Relaxed structures from a DFT study of W(NtBu)2(NMe2)2 adsorbed on bare α-Al2O3(0001)

They can include metastable forms and reference structures, such as a clean host or a free molecule. Learned potentials proposed many of the starting structures, and made any amorphous part.

A slab (Al56C12H30N4O84W), relaxed in r2SCAN+rVV10 with the first 35 atoms held:
187
Lattice="12.5758 0 0 -6.2879 10.891 0 0 0 31" pbc="T T F"
Al 0.001 0 5
Al 8.085 1.556 5
Al 3.594 3.112 5
Al -0.897 4.668 5
Al 7.187 6.224 5
Al 2.696 7.78 5
Al -1.796 9.335 5
O 11.002 0.59 5.137
O 1.299 1.069 5.137
O 3.871 1.453 5.137
O 6.511 2.146 5.137
O 9.383 2.625 5.137
O -0.621 3.009 5.137
O 2.019 3.702 5.137
O 4.892 4.181 5.137
O 7.464 4.565 5.137
O -2.472 5.258 5.137
O 0.401 5.737 5.137
O 2.972 6.121 5.137
O 5.612 6.814 5.137
O -4.091 7.293 5.137
O -1.519 7.677 5.137
O 1.121 8.369 5.137
O 3.994 8.848 5.137
O 6.565 9.233 5.137
O -3.37 9.925 5.137
O -0.498 10.404 5.137
O 2.074 10.789 5.137
Al 5.391 1.038 6.002
Al 0.899 2.594 6.002
Al 8.984 4.149 6.002
Al 4.492 5.705 6.002
Al 0.001 7.261 6.002
Al -4.49 8.817 6.002
Al 3.594 10.373 6.002
Al 2.698 0.52 6.287
Al 10.78 2.077 6.283
Al 6.288 3.63 6.282
Al 1.797 5.187 6.287
Al -2.693 6.742 6.283
Al 5.39 8.296 6.283
Al 0.898 9.853 6.281
O 4.268 0.066 7.289
O 6.793 0.558 7.274
O 9.602 0.931 7.269
O -0.217 1.616 7.296
O 2.297 2.113 7.29
O 5.094 2.486 7.279
O 7.874 3.175 7.267
O 10.39 3.67 7.286
O 0.604 4.043 7.292
O 3.375 4.726 7.289
O 5.887 5.228 7.275
O 8.7 5.609 7.274
O -1.111 6.288 7.276
O 1.398 6.783 7.273
O 4.206 7.16 7.281
O 6.975 7.849 7.278
O -3.086 8.348 7.288
O -0.288 8.709 7.273
O 2.484 9.39 7.278
O 5.002 9.897 7.29
O -4.779 10.275 7.294
Al 8.091 1.558 8.147
Al 0.002 0 8.197
Al 3.59 3.107 8.182
Al -0.903 4.681 8.192
Al 7.186 6.226 8.157
Al 2.691 7.769 8.177
Al -1.785 9.335 8.184
Al 5.386 1.03 8.601
Al 0.885 2.596 8.578
Al 8.998 4.152 8.601
Al 4.488 5.709 8.602
Al -0.005 7.257 8.568
Al -4.481 8.825 8.577
Al 3.6 10.366 8.562
O 8.389 0.094 9.445
O 6.676 2.059 9.437
O 7.473 4.783 9.424
O 2.967 6.34 9.447
O -0.693 10.284 9.437
O 11.156 0.465 9.508
O 1.111 1.001 9.518
O 3.905 1.685 9.527
O 9.178 2.52 9.464
O -0.62 3.208 9.52
O 2.171 3.575 9.489
O 4.716 4.062 9.474
O -2.28 5.151 9.455
O 0.212 5.657 9.489
O 5.802 6.695 9.466
O 8.308 7.216 9.481
O -1.497 7.875 9.494
O 1.28 8.245 9.479
O 3.814 8.764 9.491
O 6.596 9.438 9.502
O -3.206 9.821 9.512
Al 6.318 3.655 10.355
Al 0.89 9.851 10.436
Al 2.729 0.539 10.526
Al 10.729 2.1 10.518
Al 1.792 5.191 10.471
Al -2.7 6.724 10.486
Al 5.393 8.267 10.49
Al 8.066 1.563 10.703
Al 7.206 6.209 10.73
Al -0.003 0.007 10.787
Al 3.611 3.129 10.783
Al -0.969 4.654 10.795
Al 2.714 7.752 10.766
Al -1.784 9.369 10.777
O 6.937 0.444 11.466
O 3.201 4.668 11.549
O 4.147 0.02 11.637
O 9.56 1.137 11.626
O -0.433 1.534 11.642
Al 0.883 2.599 11.601
O 7.599 3.056 11.616
O 10.427 3.581 11.645
O 0.587 4.261 11.63
O 6.099 5.067 11.582
O 8.706 5.766 11.575
O -1.309 6.198 11.63
O 1.578 6.666 11.63
Al -0.001 7.265 11.608
O 4.235 7.316 11.601
O 6.798 7.723 11.628
O -2.906 8.235 11.631
Al -4.49 8.82 11.633
O -0.27 8.933 11.629
O 2.291 9.292 11.603
O 5.175 9.766 11.633
Al 3.594 10.365 11.587
O -4.758 10.491 11.645
O 2.479 2.03 11.656
O 5.098 2.773 11.857
Al 4.515 5.673 11.996
Al 5.462 1.046 12.058
Al 8.858 4.152 12.165
H 8.16 1.119 13.642
H -1.867 4.705 13.695
N 6.068 1.382 13.849
W 6.216 3.556 13.834
N 4.795 5.238 13.821
H -2.815 6.183 13.912
H 6.269 6.749 13.901
N 8 4.132 13.955
H 0.971 10.535 13.99
H 3.122 3.971 14.052
H 2.753 5.684 14.127
C 7.332 0.713 14.218
C 3.488 4.928 14.426
C -2.45 5.286 14.415
H 4.661 7.259 14.418
H -1.439 10.646 14.398
H 4.048 1.327 14.508
C 5.384 6.437 14.458
C 4.993 0.807 14.674
H 9.999 2.573 14.769
C 8.983 4.471 15.03
H -1.759 5.585 15.207
H 7.525 0.845 15.288
N 5.814 3.482 15.532
H 3.552 4.906 15.513
H 5.651 6.242 15.497
C 9.549 3.158 15.576
H 5.258 0.85 15.729
H 8.013 6.258 15.755
H 8.767 2.56 16.042
C 8.373 5.304 16.141
H 3.304 3.009 16.326
H 10.322 3.367 16.32
H 7.55 4.775 16.599
C 5.385 3.368 16.927
H 9.127 5.503 16.907
H 4.09 1.587 17.013
C 4.015 2.669 17.075
H 6.605 1.591 17.248
H 4.375 5.294 17.212
H 6.111 5.375 17.51
C 5.23 4.748 17.605
C 6.431 2.561 17.713
H 7.381 3.089 17.778
H 3.613 2.913 18.06
H 6.061 2.394 18.727
H 5.054 4.576 18.669

The free adsorbate (C12H30N4W), relaxed in r2SCAN+rVV10:
47
C12H30N4W
W -0.373 -0.128 -0.684
C 3.336 -0.404 0.374
C 2.587 0.833 -0.134
C 3.369 1.481 -1.282
C 2.405 1.84 1.006
N 1.302 0.427 -0.629
H 3.452 -1.132 -0.431
H 2.777 -0.876 1.184
H 4.327 -0.131 0.744
H 2.837 2.359 -1.654
H 4.36 1.793 -0.946
H 3.487 0.775 -2.106
H 1.847 1.384 1.824
H 1.847 2.71 0.654
H 3.373 2.175 1.386
C -1.625 0.996 2.801
C -1.412 -0.432 2.285
C -0.214 -1.072 2.993
C -2.672 -1.269 2.534
N -1.169 -0.383 0.871
H -0.734 1.598 2.614
H -2.467 1.462 2.287
H -1.828 0.992 3.875
H -0.042 -2.078 2.606
H 0.685 -0.48 2.817
H -0.387 -1.135 4.07
H -3.527 -0.83 2.017
H -2.898 -1.319 3.601
H -2.53 -2.286 2.162
C -2.82 1.464 -1.464
N -1.397 1.249 -1.643
C -0.83 2.177 -2.603
H -3.367 1.296 -2.402
H -3.218 0.788 -0.709
H -3.02 2.497 -1.146
H -1.29 2.051 -3.592
H 0.242 2.02 -2.699
H -1.004 3.216 -2.289
C 0.581 -2.227 -2.636
N -0.384 -1.858 -1.618
C -1.341 -2.92 -1.374
H 1.315 -1.436 -2.775
H 0.088 -2.415 -3.6
H 1.112 -3.147 -2.353
H -2.034 -2.636 -0.585
H -0.827 -3.844 -1.072
H -1.919 -3.147 -2.28
